Relaxed structures from a DFT study of the reaction La-O-H* + HfCl4 → La-O-HfCl3* + HCl (next cycle's ligand exchange; following O-H* + LaCp3 → O-La(C5H5)2* + CpH and then O-La(C5H5)2* + H2O → O-La(C5H5)(OH)* + CpH and then O-La(C5H5)(OH)* + H2O → O-La(OH)2* + CpH; the grafted La is bonded to two O and two OH of the surface) on α-cristobalite SiO2(101) with 4.9 single silanols per nm²

They can include metastable forms and reference structures, such as a clean host or a free molecule. Learned potentials proposed many of the starting structures, and made any amorphous part.

A slab (H17LaO66Si32), relaxed in r2SCAN+rVV10 with the first 40 atoms held:
116
Lattice="12.8567 0 0 -2.0524 12.6918 0 0 0 25" pbc="T T F"
H 7.08 2.814 6
H 3.353 5.987 6
H -0.375 9.16 6
H 8.755 12.333 6
H 1.73 0.184 6.474
H 10.859 3.357 6.474
H 7.132 6.53 6.474
H 3.405 9.703 6.474
O 5.86 1.102 7.332
O 2.133 4.275 7.332
O 11.262 7.448 7.332
O 7.535 10.621 7.332
Si 6.589 2.542 7.355
Si 2.862 5.715 7.355
Si -0.866 8.888 7.355
Si 8.264 12.061 7.355
Si 2.254 0.294 7.843
O 9.266 0.518 7.774
Si 11.383 3.467 7.843
O 5.539 3.691 7.774
Si 7.656 6.64 7.843
O 1.812 6.864 7.774
Si 3.929 9.813 7.843
O 10.942 10.037 7.774
O 0 2.816 7.898
O 9.129 5.989 7.898
O 5.402 9.162 7.898
O 1.675 12.335 7.898
Si 5.232 0.017 8.345
O 2.383 1.84 8.29
Si 1.505 3.19 8.345
O 11.512 5.013 8.29
Si 10.634 6.363 8.345
O 7.785 8.186 8.29
Si 6.907 9.536 8.345
O 4.058 11.358 8.29
O 7.806 2.577 8.414
O 4.078 5.75 8.414
O 0.351 8.923 8.414
O 9.48 12.096 8.414
Si 5.38 4.897 8.844
Si 10.777 11.239 8.847
Si 9.105 1.721 8.85
O 10.409 2.674 8.866
O 6.682 5.852 8.861
Si 1.649 8.061 8.853
O 2.951 9.018 8.862
O -0.775 12.19 8.867
O 5.267 0.629 9.84
O 1.54 3.779 9.848
O 10.663 7.003 9.824
O 6.919 10.187 9.828
O 5.198 4.331 10.337
O 1.457 7.445 10.332
O 10.531 10.673 10.34
O 8.91 1.158 10.354
O 9.249 5.301 11.239
O 5.473 8.503 11.209
Si 4.563 0.426 11.278
O 0.088 2.158 11.339
Si 0.918 3.558 11.319
Si 10.026 6.721 11.27
Si 6.273 9.903 11.274
O 1.733 11.706 11.294
O 3.619 1.681 11.609
O -0.099 4.78 11.619
O 8.971 7.897 11.624
O 5.257 11.093 11.692
Si 11.092 10.824 11.848
Si 9.417 1.336 11.881
Si 5.702 4.545 11.857
Si 1.963 7.675 11.855
O -0.309 10.168 11.967
O 10.876 0.682 12.084
O 7.166 3.886 12.06
O 3.435 7.037 12.068
O 5.873 6.115 12.237
O 2.095 9.242 12.175
O 9.543 2.888 12.314
Si 4.964 7.447 12.337
O -1.661 12.372 12.309
O 5.73 0.42 12.438
Si 12.418 1.062 12.405
Si 8.703 4.264 12.363
O 11.187 6.744 12.389
O 7.443 9.871 12.396
Si 1.213 10.592 12.386
O 2.05 3.557 12.463
Si 8.791 9.047 12.741
O 8.349 0.567 12.831
Si 3.424 2.756 12.845
O 4.643 3.837 12.819
Si -0.33 5.904 12.765
O 0.933 6.905 12.84
O 10.057 10.039 12.83
Si 5.027 12.272 12.764
O 8.969 4.897 13.844
O 5.137 8.147 13.804
O -0.218 1.592 13.933
O 1.331 11.134 13.864
H 8.642 5.787 14.017
H -0.196 2.541 14.102
O 3.403 2.032 14.245
O -0.57 5.178 14.203
H 5.999 8.039 14.219
O 8.559 8.286 14.176
O 4.686 11.682 14.261
H 11.358 5.077 14.439
H 4.855 10.746 14.419
H -0.386 11.842 14.789
H 9.047 8.617 14.933
H 1.11 0.559 15.056
La 4.245 0.135 15.152
O -0.394 12.551 15.45
O 2.695 12.683 17.228
H 2.753 12.638 18.182

A slab (Cl3H16HfLaO66Si32), relaxed in r2SCAN+rVV10 with the first 40 atoms held:
119
Lattice="12.8567 0 0 -2.0524 12.6918 0 0 0 25" pbc="T T F"
H 7.08 2.814 6
H 3.353 5.987 6
H -0.375 9.16 6
H 8.755 12.333 6
H 1.73 0.184 6.474
H 10.859 3.357 6.474
H 7.132 6.53 6.474
H 3.405 9.703 6.474
O 5.86 1.102 7.332
O 2.133 4.275 7.332
O 11.262 7.448 7.332
O 7.535 10.621 7.332
Si 6.589 2.542 7.355
Si 2.862 5.715 7.355
Si -0.866 8.888 7.355
Si 8.264 12.061 7.355
Si 2.254 0.294 7.843
O 9.266 0.518 7.774
Si 11.383 3.467 7.843
O 5.539 3.691 7.774
Si 7.656 6.64 7.843
O 1.812 6.864 7.774
Si 3.929 9.813 7.843
O 10.942 10.037 7.774
O 0 2.816 7.898
O 9.129 5.989 7.898
O 5.402 9.162 7.898
O 1.675 12.335 7.898
Si 5.232 0.017 8.345
O 2.383 1.84 8.29
Si 1.505 3.19 8.345
O 11.512 5.013 8.29
Si 10.634 6.363 8.345
O 7.785 8.186 8.29
Si 6.907 9.536 8.345
O 4.058 11.358 8.29
O 7.806 2.577 8.414
O 4.078 5.75 8.414
O 0.351 8.923 8.414
O 9.48 12.096 8.414
Si 9.108 1.72 8.84
Si 5.375 4.894 8.844
Si 10.782 11.239 8.848
O 10.402 2.684 8.865
O 6.684 5.844 8.865
Si 1.649 8.065 8.855
O 2.954 9.018 8.864
O -0.774 12.195 8.862
O 5.288 0.645 9.83
O 1.549 3.836 9.824
O 6.923 10.185 9.828
O 10.596 6.925 9.861
O 8.945 1.103 10.321
O 5.161 4.307 10.325
O 10.61 10.651 10.34
O 1.426 7.517 10.357
O 0.058 2.204 11.21
Si 4.595 0.43 11.265
Si 0.887 3.595 11.274
O 5.516 8.515 11.258
Si 6.299 9.924 11.291
O 1.786 11.69 11.258
Si 10.033 6.811 11.367
O 3.608 1.653 11.58
O -0.11 4.824 11.609
O 9.221 5.425 11.6
O 9.057 8.056 11.663
O 5.243 11.097 11.673
Si 9.469 1.317 11.833
Si 5.647 4.518 11.85
Si -1.715 10.899 11.85
Si 1.979 7.689 11.872
O 7.115 3.851 12.024
O 3.45 7.047 11.986
O 10.935 0.71 12.086
O -0.266 10.229 12.084
O 9.554 2.895 12.174
O 5.836 6.078 12.218
O -1.548 12.473 12.162
Si 12.477 1.121 12.334
Si 4.976 7.438 12.342
O 2.105 9.248 12.295
O 5.764 0.427 12.416
O 2.008 3.542 12.432
Si 8.626 4.181 12.419
O 11.271 6.875 12.4
O 7.466 9.973 12.405
Si 1.272 10.63 12.377
Si 5.081 12.292 12.739
O 8.426 0.542 12.783
Si 3.366 2.722 12.807
O 4.592 3.793 12.81
Si -0.318 5.939 12.767
Si 8.823 9.191 12.802
O 10.08 10.208 12.849
O 0.984 6.894 12.87
O -0.172 1.752 13.818
O 5.132 8.131 13.802
O 1.526 11.397 13.781
O 8.629 4.461 14.07
H 0.72 1.687 14.183
O 3.27 1.952 14.19
O -0.714 5.232 14.176
O 8.591 8.54 14.265
O 4.782 11.73 14.255
H -0.29 4.398 14.403
H 4.862 10.784 14.424
H 9.508 4.595 14.458
H 5.474 7.566 14.507
O 6.717 2.13 14.588
H 1.563 11.066 14.722
H 9.353 8.421 14.833
La 4.917 0.703 15.142
Cl 6.014 5.507 15.604
Hf 7.266 3.469 15.707
O 2.117 11.591 16.241
Cl 9.386 3.135 16.725
H 2.057 11.015 17.004
Cl 5.843 2.467 17.443

A slab (Cl3H16HfLaO66Si32), relaxed in r2SCAN+rVV10 with the first 40 atoms held:
119
Lattice="12.8567 0 0 -2.0524 12.6918 0 0 0 25" pbc="T T F"
H 7.08 2.814 6
H 3.353 5.987 6
H -0.375 9.16 6
H 8.755 12.333 6
H 1.73 0.184 6.474
H 10.859 3.357 6.474
H 7.132 6.53 6.474
H 3.405 9.703 6.474
O 5.86 1.102 7.332
O 2.133 4.275 7.332
O 11.262 7.448 7.332
O 7.535 10.621 7.332
Si 6.589 2.542 7.355
Si 2.862 5.715 7.355
Si -0.866 8.888 7.355
Si 8.264 12.061 7.355
Si 2.254 0.294 7.843
O 9.266 0.518 7.774
Si 11.383 3.467 7.843
O 5.539 3.691 7.774
Si 7.656 6.64 7.843
O 1.812 6.864 7.774
Si 3.929 9.813 7.843
O 10.942 10.037 7.774
O 0 2.816 7.898
O 9.129 5.989 7.898
O 5.402 9.162 7.898
O 1.675 12.335 7.898
Si 5.232 0.017 8.345
O 2.383 1.84 8.29
Si 1.505 3.19 8.345
O 11.512 5.013 8.29
Si 10.634 6.363 8.345
O 7.785 8.186 8.29
Si 6.907 9.536 8.345
O 4.058 11.358 8.29
O 7.806 2.577 8.414
O 4.078 5.75 8.414
O 0.351 8.923 8.414
O 9.48 12.096 8.414
Si 5.374 4.893 8.844
Si 9.108 1.724 8.85
O 10.41 2.676 8.864
O 6.679 5.845 8.863
Si 1.651 8.063 8.851
O 2.95 9.025 8.863
Si 10.777 11.237 8.853
O -0.772 12.186 8.865
O 5.28 0.619 9.846
O 1.534 3.81 9.836
O 10.675 6.997 9.826
O 6.911 10.176 9.83
O 5.14 4.292 10.316
O 1.468 7.474 10.341
O 10.548 10.669 10.348
O 8.929 1.176 10.362
O 0.099 2.133 11.249
O 9.177 5.362 11.223
Si 4.55 0.427 11.264
Si 0.887 3.553 11.291
Si 10.016 6.748 11.275
O 5.46 8.53 11.272
Si 6.265 9.927 11.284
O 1.705 11.707 11.272
O 3.592 1.67 11.569
O -0.142 4.752 11.629
O 9.011 7.971 11.599
O 5.261 11.156 11.637
Si 5.66 4.511 11.829
Si 9.415 1.408 11.889
Si 1.947 7.677 11.875
Si 11.037 10.849 11.88
O 7.124 3.844 11.985
O 3.418 7.068 12.115
O -0.353 10.193 12.058
O 10.866 0.766 12.151
O 5.825 6.08 12.167
O 2.049 9.254 12.233
O 9.516 2.964 12.304
Si 8.629 4.319 12.332
Si 1.179 10.6 12.329
O -1.676 12.406 12.28
Si 12.425 1.11 12.391
O 2.024 3.549 12.438
O 11.167 6.717 12.404
Si 4.967 7.434 12.375
O 7.432 9.94 12.401
O 5.686 0.391 12.457
Si 5.044 12.304 12.736
O 8.329 0.64 12.825
Si 3.379 2.732 12.81
O 4.63 3.777 12.82
Si -0.35 5.879 12.782
O 0.888 6.923 12.824
Si 8.748 9.064 12.763
O 10.006 10.079 12.858
O 8.741 5.094 13.756
O 1.401 11.314 13.782
O -0.232 1.789 13.857
O 5.168 8.025 13.868
H 0.668 1.808 14.205
O 3.297 1.95 14.189
O -0.504 5.203 14.24
H 6.073 8.096 14.197
O 8.408 8.316 14.163
O 4.719 11.721 14.232
H -0.628 4.25 14.29
H 8.737 7.414 14.27
H 8.908 4.556 14.542
H 1.147 10.946 14.651
H 5.463 11.514 14.825
La 4.717 0.464 15.164
Cl 9.675 2.974 15.961
O 6.601 1.392 16.17
Cl 7.064 11.836 16.304
O 1.571 11.728 16.392
Hf 8.289 1.292 16.878
H 1.271 11.292 17.19
Cl 8.106 1.508 19.187

A slab (Cl3H16HfLaO66Si32), relaxed in r2SCAN+rVV10 with the first 40 atoms held:
119
Lattice="12.8567 0 0 -2.0524 12.6918 0 0 0 25" pbc="T T F"
H 7.08 2.814 6
H 3.353 5.987 6
H -0.375 9.16 6
H 8.755 12.333 6
H 1.73 0.184 6.474
H 10.859 3.357 6.474
H 7.132 6.53 6.474
H 3.405 9.703 6.474
O 5.86 1.102 7.332
O 2.133 4.275 7.332
O 11.262 7.448 7.332
O 7.535 10.621 7.332
Si 6.589 2.542 7.355
Si 2.862 5.715 7.355
Si -0.866 8.888 7.355
Si 8.264 12.061 7.355
Si 2.254 0.294 7.843
O 9.266 0.518 7.774
Si 11.383 3.467 7.843
O 5.539 3.691 7.774
Si 7.656 6.64 7.843
O 1.812 6.864 7.774
Si 3.929 9.813 7.843
O 10.942 10.037 7.774
O 0 2.816 7.898
O 9.129 5.989 7.898
O 5.402 9.162 7.898
O 1.675 12.335 7.898
Si 5.232 0.017 8.345
O 2.383 1.84 8.29
Si 1.505 3.19 8.345
O 11.512 5.013 8.29
Si 10.634 6.363 8.345
O 7.785 8.186 8.29
Si 6.907 9.536 8.345
O 4.058 11.358 8.29
O 7.806 2.577 8.414
O 4.078 5.75 8.414
O 0.351 8.923 8.414
O 9.48 12.096 8.414
Si 9.109 1.72 8.84
Si 5.376 4.893 8.843
O 10.402 2.684 8.864
O 6.682 5.845 8.865
Si 1.648 8.065 8.855
O 2.954 9.017 8.865
Si 10.782 11.238 8.852
O -0.774 12.194 8.862
O 5.287 0.643 9.831
O 1.552 3.837 9.823
O 6.917 10.188 9.826
O 10.595 6.936 9.854
O 8.942 1.104 10.32
O 5.166 4.304 10.324
O 10.611 10.656 10.347
O 1.427 7.516 10.359
O 0.068 2.196 11.205
Si 4.594 0.432 11.267
Si 0.888 3.593 11.271
O 5.516 8.53 11.278
Si 6.3 9.94 11.293
O 1.787 11.691 11.268
Si 10.031 6.821 11.359
O 3.607 1.658 11.576
O -0.114 4.817 11.602
O 9.219 5.432 11.583
O 9.046 8.059 11.655
O 5.24 11.11 11.676
Si 9.47 1.326 11.831
Si 5.65 4.518 11.848
Si 1.968 7.685 11.878
Si -1.723 10.895 11.865
O 7.119 3.859 12.033
O 3.443 7.044 11.998
O 10.933 0.717 12.083
O -0.268 10.235 12.095
O 9.557 2.904 12.166
O 5.832 6.082 12.211
O -1.559 12.469 12.185
Si 12.475 1.123 12.336
Si 4.969 7.439 12.336
O 2.097 9.243 12.304
O 5.764 0.441 12.418
O 2.009 3.547 12.431
Si 8.634 4.192 12.412
O 11.273 6.876 12.384
O 7.468 9.99 12.402
Si 1.27 10.631 12.388
Si 5.082 12.307 12.741
O 8.424 0.559 12.784
Si 3.365 2.726 12.804
O 4.594 3.798 12.813
Si -0.329 5.93 12.762
Si 8.818 9.184 12.809
O 0.979 6.88 12.871
O 10.073 10.196 12.857
O -0.183 1.777 13.812
O 5.156 8.122 13.805
O 1.539 11.398 13.79
O 8.653 4.491 14.06
H 0.7 1.697 14.195
O 3.275 1.955 14.188
O -0.737 5.207 14.159
O 8.68 8.528 14.277
O 4.798 11.758 14.264
H -0.347 4.35 14.357
H 9.526 4.704 14.427
H 4.791 10.808 14.426
H 5.169 7.506 14.55
H 7.857 8.085 14.501
O 6.738 2.172 14.589
H 1.611 11.063 14.725
La 4.938 0.737 15.145
Cl 6.131 5.624 15.617
Hf 7.294 3.511 15.704
O 2.217 11.592 16.236
Cl 9.38 3.097 16.735
H 2.168 11.01 16.995
Cl 5.801 2.57 17.414

A slab (Cl3H16HfLaO66Si32), relaxed in r2SCAN+rVV10 with the first 40 atoms held:
119
Lattice="12.8567 0 0 -2.0524 12.6918 0 0 0 25" pbc="T T F"
H 7.08 2.814 6
H 3.353 5.987 6
H -0.375 9.16 6
H 8.755 12.333 6
H 1.73 0.184 6.474
H 10.859 3.357 6.474
H 7.132 6.53 6.474
H 3.405 9.703 6.474
O 5.86 1.102 7.332
O 2.133 4.275 7.332
O 11.262 7.448 7.332
O 7.535 10.621 7.332
Si 6.589 2.542 7.355
Si 2.862 5.715 7.355
Si -0.866 8.888 7.355
Si 8.264 12.061 7.355
Si 2.254 0.294 7.843
O 9.266 0.518 7.774
Si 11.383 3.467 7.843
O 5.539 3.691 7.774
Si 7.656 6.64 7.843
O 1.812 6.864 7.774
Si 3.929 9.813 7.843
O 10.942 10.037 7.774
O 0 2.816 7.898
O 9.129 5.989 7.898
O 5.402 9.162 7.898
O 1.675 12.335 7.898
Si 5.232 0.017 8.345
O 2.383 1.84 8.29
Si 1.505 3.19 8.345
O 11.512 5.013 8.29
Si 10.634 6.363 8.345
O 7.785 8.186 8.29
Si 6.907 9.536 8.345
O 4.058 11.358 8.29
O 7.806 2.577 8.414
O 4.078 5.75 8.414
O 0.351 8.923 8.414
O 9.48 12.096 8.414
Si 5.375 4.894 8.849
Si 1.651 8.064 8.849
Si 10.776 11.237 8.849
Si 9.107 1.722 8.851
O 10.409 2.674 8.864
O 6.681 5.846 8.863
O 2.951 9.025 8.864
O -0.772 12.186 8.865
O 5.297 0.616 9.844
O 1.519 3.805 9.84
O 10.668 6.988 9.831
O 6.916 10.187 9.825
O 5.15 4.328 10.339
O 1.47 7.478 10.34
O 10.542 10.652 10.335
O 8.916 1.158 10.353
O 9.25 5.292 11.239
O 5.499 8.476 11.215
Si 4.568 0.422 11.263
O 0.09 2.127 11.262
Si 0.879 3.546 11.301
Si 10.028 6.713 11.284
Si 6.274 9.892 11.269
O 1.711 11.709 11.262
O 3.612 1.671 11.55
O 8.995 7.91 11.623
O -0.138 4.753 11.655
O 5.227 11.073 11.659
Si 9.405 1.354 11.885
Si 5.655 4.512 11.864
Si 1.958 7.687 11.868
Si 11.048 10.829 11.86
O 7.122 3.852 12.021
O -0.339 10.174 12.02
O 10.864 0.716 12.117
O 3.432 7.079 12.104
O 2.071 9.262 12.229
O 9.5 2.905 12.314
Si 8.644 4.277 12.348
O 5.821 6.073 12.262
Si 1.183 10.601 12.318
O -1.669 12.385 12.258
Si 12.415 1.08 12.384
O 2.025 3.533 12.436
O 11.182 6.719 12.411
Si 4.977 7.444 12.362
O 7.438 9.905 12.389
O 5.704 0.38 12.455
Si 5.036 12.246 12.742
O 8.335 0.555 12.806
Si 3.376 2.71 12.803
O 4.619 3.764 12.835
Si -0.328 5.895 12.797
O 0.911 6.933 12.827
Si 8.757 9.04 12.757
O 10.024 10.043 12.833
O 8.802 5.037 13.776
O 5.18 8.162 13.813
O 1.38 11.308 13.77
O -0.278 1.725 13.864
H 0.621 1.838 14.197
O 3.273 1.898 14.162
H 6.059 8.072 14.206
O 8.412 8.34 14.185
O 4.715 11.625 14.233
O -0.429 5.267 14.279
H 11.938 4.449 14.397
H 8.092 4.944 14.425
H 8.872 7.518 14.385
H 4.848 10.677 14.364
H 1.263 10.914 14.672
La 4.691 0.439 15.147
O 6.534 1.869 15.511
Cl 6.389 5.273 15.86
O 1.744 11.457 16.292
Hf 6.446 3.112 16.837
H 1.486 10.989 17.087
Cl 4.369 2.352 17.697
Cl 8.225 2.798 18.31
